Relaxed point defects in SbP2AsIn4 (C2)

Each is one defect in a periodic cell, named by the atoms that it adds and removes. Nearby atoms may have rearranged, and its site needn't be the most stable one. Unless it was free, the lattice is the bulk crystal's, which may come from another functional.

P in place of one In atom (As6In23P13Sb6, charge -2), loosely relaxed in r2SCAN+rVV10:
48
Lattice="6.7976 9.1422 -0.0072 6.7976 -9.1422 -0.0072 5.4506 0 -10.89" pbc="T T T"
In 12.249 4.808 -10.879
P 12.002 -6.744 -10.274
P 10.223 -0.032 -10.247
P 10.14 6.084 -10.239
P 9.907 -6.126 -9.962
In 8.133 -1.428 -9.749
In 8.282 4.338 -9.744
In 14.88 1.313 -9.59
Sb 5.921 0.269 -8.975
Sb 12.944 -3.158 -8.853
Sb 12.833 3.031 -8.796
In 10.764 7.497 -8.207
In 10.654 -4.604 -8.089
In 10.74 1.311 -8.111
As 8.728 -2.84 -7.513
As 8.836 3.012 -7.482
As 15.607 -0.042 -7.438
In 6.835 -4.48 -6.657
In 13.563 -1.516 -6.678
In 6.74 1.622 -6.674
P 11.548 6.101 -6.178
P 11.486 -6.052 -6.127
P 11.549 -0.021 -6.067
In 9.57 4.581 -5.481
In 9.543 -7.578 -5.43
In 9.487 -1.424 -5.421
P 7.553 -6.087 -4.785
P 7.475 0.024 -4.764
P 7.536 6.015 -4.844
In 12.236 -4.477 -4.267
In 5.46 -1.51 -4.236
In 12.402 1.473 -4.128
As 3.407 -0.084 -3.451
As 10.309 3 -3.465
As 10.189 -3.029 -3.432
In 8.347 1.385 -2.77
In 8.076 7.513 -2.836
In 8.378 -4.838 -2.673
Sb 6.135 -3.205 -2.086
Sb 6.252 3.082 -2.114
Sb 13.17 0.274 -1.71
In 11.005 -1.51 -1.388
In 4.127 1.438 -1.387
In 10.727 4.389 -1.222
P 8.859 6.107 -0.753
P 8.942 -6.354 -0.735
P 8.894 -0.102 -0.75
In 6.812 -1.428 -0.045

P in place of one In atom (As6In23P13Sb6, charge -4), loosely relaxed in r2SCAN+rVV10:
48
Lattice="6.7976 9.1422 -0.0072 6.7976 -9.1422 -0.0072 5.4506 0 -10.89" pbc="T T T"
In 12.231 4.846 -10.833
In 12.393 -1.5 -10.402
P 10.143 -5.873 -10.281
P 10.201 0.007 -10.262
P 10.073 6.113 -10.176
In 15.191 1.537 -9.702
In 14.666 -4.425 -9.55
In 8.217 -1.49 -9.538
Sb 6.089 0.204 -8.801
Sb 12.986 3.089 -8.806
Sb 11.929 -3.838 -8.527
In 10.781 1.442 -8.223
In 10.775 7.601 -8.179
P 10.958 -6.113 -7.667
As 9.089 -3.08 -7.604
As 15.503 -0.04 -7.555
As 8.866 3.137 -7.568
In 13.367 -1.673 -7.143
In 6.938 -4.337 -6.708
In 7.041 1.567 -6.493
P 11.552 0.017 -6.223
P 11.59 6.193 -6.159
In 9.49 -7.454 -5.664
In 9.583 -1.51 -5.558
P 5.041 2.823 -5.648
In 9.529 4.726 -5.567
P 7.556 6.254 -4.921
P 7.519 -6.009 -4.823
P 7.642 -0.106 -4.689
In 12.264 1.623 -4.355
In 12.419 -4.369 -4.177
In 5.459 -1.392 -4.199
As 10.179 3.088 -3.588
As 10.255 -3.029 -3.459
As 3.367 0.097 -3.516
In 8.25 -4.645 -2.776
In 8.293 7.541 -2.82
In 8.322 1.389 -2.729
Sb 12.919 0.048 -2.127
Sb 6.155 -2.94 -1.971
Sb 6.192 3.081 -2.014
In 10.733 4.533 -1.426
In 10.758 -1.551 -1.297
In 3.973 1.48 -1.318
P 8.875 -6.029 -0.716
P 8.837 -0.004 -0.659
P 8.845 6.179 -0.723
In 6.703 -7.246 -0.062

P in place of one In atom (As6In23P13Sb6, charge -6), loosely relaxed in r2SCAN+rVV10:
48
Lattice="6.7976 9.1422 -0.0072 6.7976 -9.1422 -0.0072 5.4506 0 -10.89" pbc="T T T"
In 12.274 4.725 -10.784
P 11.727 -5.837 -10.748
P 9.576 -5.566 -10.171
P 10.223 -0.081 -10.216
P 10.174 6.078 -10.247
In 15.77 1.055 -9.996
In 8.349 4.358 -9.782
In 8.27 -1.672 -9.629
Sb 12.995 -3.135 -8.867
Sb 6.097 -0.084 -8.89
Sb 13.179 2.782 -8.935
In 10.76 -4.652 -8.115
In 10.894 1.358 -8.112
In 10.832 7.328 -8.086
As 15.698 -0.079 -7.515
As 8.889 3.021 -7.532
As 8.801 -3.021 -7.387
In 6.808 1.574 -6.779
In 13.577 -1.482 -6.692
In 13.596 4.453 -6.689
P 11.518 -6.172 -6.188
P 11.553 5.942 -6.079
P 11.584 -0.003 -6.018
In 9.535 -7.661 -5.427
In 9.551 -1.449 -5.419
In 9.43 4.577 -5.418
P 7.476 -6.269 -4.76
P 7.524 0.038 -4.839
P 7.471 6.1 -4.762
In 12.231 -4.525 -4.341
In 5.498 -1.475 -4.244
In 12.456 1.168 -3.647
As 10.141 -3.161 -3.478
As 3.297 -0.199 -3.462
As 10.268 2.99 -3.479
In 8.304 1.382 -2.772
In 8.289 -4.936 -2.723
In 7.45 7.978 -2.729
Sb 6.117 -3.184 -2.101
Sb 6.151 3.042 -2.097
In 11.276 -1.507 -1.637
In 10.405 4.749 -1.508
In 4.028 1.334 -1.401
P 8.957 -0.235 -0.915
P 8.573 6.368 -0.821
P 8.867 -6.375 -0.697
Sb 12.957 0.891 -0.516
In 6.857 -1.391 -0.064

P in place of one In atom (As6In23P13Sb6, charge -1, atomic moments summing to 0.5 μB), loosely relaxed in r2SCAN+rVV10:
48
Lattice="6.7976 9.1422 -0.0072 6.7976 -9.1422 -0.0072 5.4506 0 -10.89" pbc="T T T"
In 12.255 4.792 -10.892
P 12.026 -6.935 -10.49
P 10.233 -0.002 -10.206
P 10.151 6.075 -10.238
P 9.938 -6.206 -10.066
In 8.201 -1.467 -9.707
In 8.299 4.359 -9.729
In 14.85 1.32 -9.587
Sb 5.966 0.197 -8.96
Sb 12.937 -3.165 -8.848
Sb 12.831 3.048 -8.79
In 10.665 -4.669 -8.153
In 10.742 7.489 -8.197
In 10.742 1.347 -8.067
As 8.765 -2.908 -7.505
As 8.82 3.042 -7.461
As 15.593 -0.038 -7.448
In 13.561 -1.516 -6.667
In 6.734 1.634 -6.675
In 6.818 -4.48 -6.646
P 11.537 6.109 -6.174
P 11.479 -6.049 -6.136
P 11.563 -0.016 -6.045
In 9.531 4.636 -5.459
In 9.534 -7.578 -5.443
In 9.505 -1.441 -5.432
P 7.568 -6.068 -4.776
P 7.468 0.002 -4.81
P 7.522 6.096 -4.765
In 12.242 -4.466 -4.272
In 5.462 -1.515 -4.236
In 12.374 1.559 -4.149
As 10.26 3.018 -3.472
As 10.211 -3.013 -3.421
As 3.44 -0.045 -3.444
In 8.319 1.368 -2.806
In 8.393 -4.809 -2.672
In 8.187 7.55 -2.742
Sb 6.144 -3.189 -2.081
Sb 6.245 3.076 -2.129
Sb 13.075 0.26 -1.752
In 4.145 1.447 -1.358
In 10.912 -1.512 -1.327
In 10.747 4.399 -1.258
P 8.954 -6.328 -0.725
P 8.841 -0.079 -0.749
P 8.882 6.092 -0.715
In 6.787 -1.425 -0.021

P in place of one In atom (As6In23P13Sb6, charge -3, atomic moments summing to 0.5 μB), loosely relaxed in r2SCAN+rVV10:
48
Lattice="6.7976 9.1422 -0.0072 6.7976 -9.1422 -0.0072 5.4506 0 -10.89" pbc="T T T"
In 12.253 4.795 -10.88
P 11.848 -6.42 -10.476
P 10.213 -0.096 -10.213
P 10.171 6.089 -10.203
P 9.762 -5.98 -10.039
In 8.31 4.341 -9.739
In 8.096 -1.481 -9.603
In 14.92 1.294 -9.6
Sb 5.95 0.36 -9.189
Sb 12.976 -3.157 -8.832
Sb 12.855 3.007 -8.791
In 10.939 7.552 -8.214
In 10.74 -4.691 -8.096
In 10.748 1.298 -8.113
As 8.833 -2.945 -7.454
As 8.834 2.997 -7.489
As 15.672 -0.063 -7.447
In 6.742 1.526 -6.77
In 13.594 -1.493 -6.676
In 6.862 -4.502 -6.642
P 11.567 6.078 -6.172
P 11.534 -6.115 -6.114
P 11.558 -0.023 -6.05
In 9.555 4.589 -5.503
In 9.552 -7.6 -5.428
In 9.507 -1.456 -5.397
P 7.561 -6.111 -4.764
P 7.48 0.001 -4.79
P 7.534 6.03 -4.82
In 12.25 -4.501 -4.268
In 5.473 -1.531 -4.226
In 12.368 1.497 -4.115
As 10.258 3.016 -3.482
As 10.204 -3.054 -3.4
As 3.407 -0.101 -3.441
In 8.329 1.36 -2.776
In 8.007 7.588 -2.815
In 8.367 -4.864 -2.638
Sb 6.113 -3.232 -2.071
Sb 6.224 3.044 -2.098
Sb 13.12 0.377 -1.656
In 11.036 -1.524 -1.367
In 4.107 1.385 -1.335
In 10.593 4.48 -1.283
P 8.897 -0.132 -0.753
P 8.932 -6.377 -0.693
P 8.789 6.196 -0.746
In 6.812 -1.452 -0.034

P in place of one In atom (As6In23P13Sb6, charge -5, atomic moments summing to 0.5 μB), loosely relaxed in r2SCAN+rVV10:
48
Lattice="6.7976 9.1422 -0.0072 6.7976 -9.1422 -0.0072 5.4506 0 -10.89" pbc="T T T"
P 11.755 -5.871 -10.778
In 12.279 4.693 -10.773
P 9.629 -5.647 -10.167
P 10.217 -0.067 -10.23
P 10.193 6.049 -10.207
In 15.649 1.069 -9.961
In 8.334 4.357 -9.765
In 8.254 -1.646 -9.639
Sb 12.998 -3.121 -8.862
Sb 6.071 -0.069 -8.923
Sb 13.161 2.762 -8.915
In 10.758 -4.649 -8.113
In 10.872 1.356 -8.115
In 10.854 7.329 -8.077
As 15.712 -0.081 -7.505
As 8.871 3.014 -7.521
As 8.803 -3.01 -7.412
In 6.796 1.558 -6.779
In 13.57 -1.46 -6.684
In 13.604 4.472 -6.708
P 11.531 -6.153 -6.189
P 11.554 5.938 -6.069
P 11.573 0.024 -6.013
In 9.548 -7.636 -5.431
In 9.535 -1.44 -5.432
In 9.438 4.578 -5.42
P 7.507 -6.218 -4.771
P 7.482 0.013 -4.829
P 7.479 6.121 -4.755
In 12.237 -4.506 -4.343
In 5.432 -1.48 -4.227
In 12.464 1.264 -3.718
As 10.163 -3.116 -3.478
As 10.247 2.98 -3.481
As 3.234 -0.179 -3.449
In 8.288 1.363 -2.778
In 8.317 -4.891 -2.729
In 7.425 7.887 -2.648
Sb 6.109 -3.189 -2.108
Sb 6.158 3.049 -2.105
In 11.295 -1.561 -1.547
In 10.434 4.691 -1.483
In 4.037 1.34 -1.413
P 8.97 -0.249 -0.914
P 8.604 6.306 -0.798
P 8.917 -6.34 -0.726
Sb 13.049 0.905 -0.655
In 6.847 -1.398 -0.069
